Relaxed surfaces of HgAs2 (P43212)

Miller indices refer to the conventional cell with roughly a = 8.1 Å, c = 4.8 Å. A slab's termination, or an adsorbate's site, needn't be the most stable one. Unless it was free, the lattice is the bulk crystal's, which may come from another functional.

A (101) slab (24 As and 12 Hg atoms), relaxed in r2SCAN with the first 16 atoms held:
36
Lattice="8.0865 0 0 0 9.4258 0 0 0 26.9365" pbc="T T F"
As 7.952 9.402 11.225
As 6.591 1.997 11.426
As 2.548 6.354 11.356
As 3.909 8.375 11.557
As 0.135 3.787 11.765
Hg 6.591 5.56 12.678
Hg 1.495 9.37 13.219
As 5.539 7.829 13.295
As 1.496 3.01 13.642
Hg 5.539 1.469 13.717
Hg 2.548 5.279 14.258
As 4.178 7.052 15.171
As 7.952 2.464 15.38
As 2.548 8.842 15.511
As 6.591 4.485 15.581
As 3.909 1.437 15.712
As 6.369 8.726 7.253
As 0.052 1.024 7.503
As 7.181 6.383 7.661
Hg 6.562 2.92 8.298
As 5.108 5.082 8.308
As 1.463 0.488 9.441
Hg 0.809 6.652 9.506
Hg 5.314 8.624 9.502
Hg 2.589 2.76 10.077
As 4.263 4.703 10.663
As 0.22 6.137 16.274
Hg 6.632 8.079 16.859
Hg 1.271 2.215 17.435
Hg 4.852 4.187 17.43
As 5.506 0.925 17.496
As 1.065 5.757 18.628
Hg 2.519 7.919 18.638
As 3.137 4.456 19.275
As 4.095 0.389 19.433
As 2.325 2.113 19.684

A (100) slab (16 As and 8 Hg atoms), relaxed in r2SCAN:
24
Lattice="4.843 0 0 0 8.0865 0 0 0 29.2611" pbc="T T F"
As 2.256 0.003 7.038
Hg 0.284 6.468 7.093
As 0.758 1.427 8.377
As 3.136 6.477 8.708
As 4.383 0.042 10.048
Hg 2.424 2.419 10.056
As 4.113 4.062 11.109
Hg 1.205 6.504 11.146
As 0.478 2.436 12.475
As 2.907 5.422 12.745
Hg 3.631 1.383 14.109
As 1.695 3.791 14.107
Hg 0.001 5.426 15.152
As 1.937 7.835 15.154
As 0.726 1.379 16.516
As 3.154 6.479 16.786
Hg 2.428 2.461 18.115
As 4.363 0.018 18.152
As 4.092 4.086 19.213
Hg 1.208 6.463 19.205
As 0.496 2.434 20.553
As 2.875 5.47 20.885
Hg 3.348 2.425 22.168
As 1.376 4.047 22.223

A (110) slab (16 As and 8 Hg atoms), relaxed in r2SCAN with the first 7 atoms held:
24
Lattice="4.843 0 0 0 11.436 0 0 0 23.8699" pbc="T T F"
Hg 0 5.718 10.673
As 0.484 1.706 10.891
As 4.359 9.73 10.891
As 1.695 3.821 11.082
As 3.148 7.615 11.082
Hg 3.632 2.115 12.788
Hg 1.211 9.321 12.788
Hg 0.959 4.732 7.339
Hg 3.884 6.704 7.339
As 4.124 1.871 8.737
As 0.719 9.565 8.737
As 2.923 3.97 8.993
As 1.92 7.466 8.993
Hg 2.421 0 9.232
As 0.751 3.875 14.525
As 4.092 7.561 14.525
As 1.85 1.669 14.607
As 2.993 9.767 14.607
Hg 2.421 5.718 15.557
Hg 0 0 16.339
As 4.24 3.955 16.498
As 0.603 7.481 16.498
As 3.048 1.837 16.733
As 1.795 9.599 16.733

A (201) slab (32 As and 16 Hg atoms), relaxed in r2SCAN with the first 14 atoms held:
48
Lattice="8.0865 0 0 0 12.6178 0 0 0 26.5871" pbc="T T F"
As 7.952 3.514 11.416
As 3.909 2.653 12.068
As 2.548 0.679 12.543
Hg 2.548 9.52 12.534
As 1.496 7.175 12.699
As 4.178 11.495 12.812
Hg 1.495 4.141 13.31
Hg 5.539 5.745 13.278
As 0.135 11.008 13.775
As 5.539 2.711 13.888
As 6.591 9.206 14.044
Hg 6.591 0.365 14.053
As 7.952 7.232 14.52
As 3.909 6.371 15.171
As 0.08 3.634 7.526
As 6.601 1.747 7.821
As 0.286 0.034 7.894
Hg 6.597 5.693 7.928
As 5.447 8.176 7.859
Hg 6.819 10.571 8.119
As 3.188 9.292 8.292
As 4.012 11.506 8.798
As 1.474 3.5 9.544
Hg 2.69 5.788 9.645
As 4.216 7.901 9.986
Hg 1.514 0.227 10.158
Hg 5.569 1.991 10.163
As 0.147 7.333 10.679
As 5.463 11.601 10.759
As 6.616 5.514 10.961
Hg 6.611 9.302 11.115
Hg 2.567 0.583 15.473
As 2.573 4.371 15.626
As 1.419 10.902 15.828
As 4.191 2.552 15.908
Hg 1.526 7.894 16.425
Hg 5.557 9.658 16.429
As 0.173 1.984 16.602
Hg 6.733 4.097 16.942
As 5.517 6.385 17.043
As 8.055 10.997 17.789
As 7.231 0.593 18.295
Hg 2.775 11.932 18.469
As 1.404 1.709 18.728
Hg 2.553 4.192 18.659
As 4.329 9.852 18.693
As 2.557 8.138 18.766
As 4.123 6.251 19.061
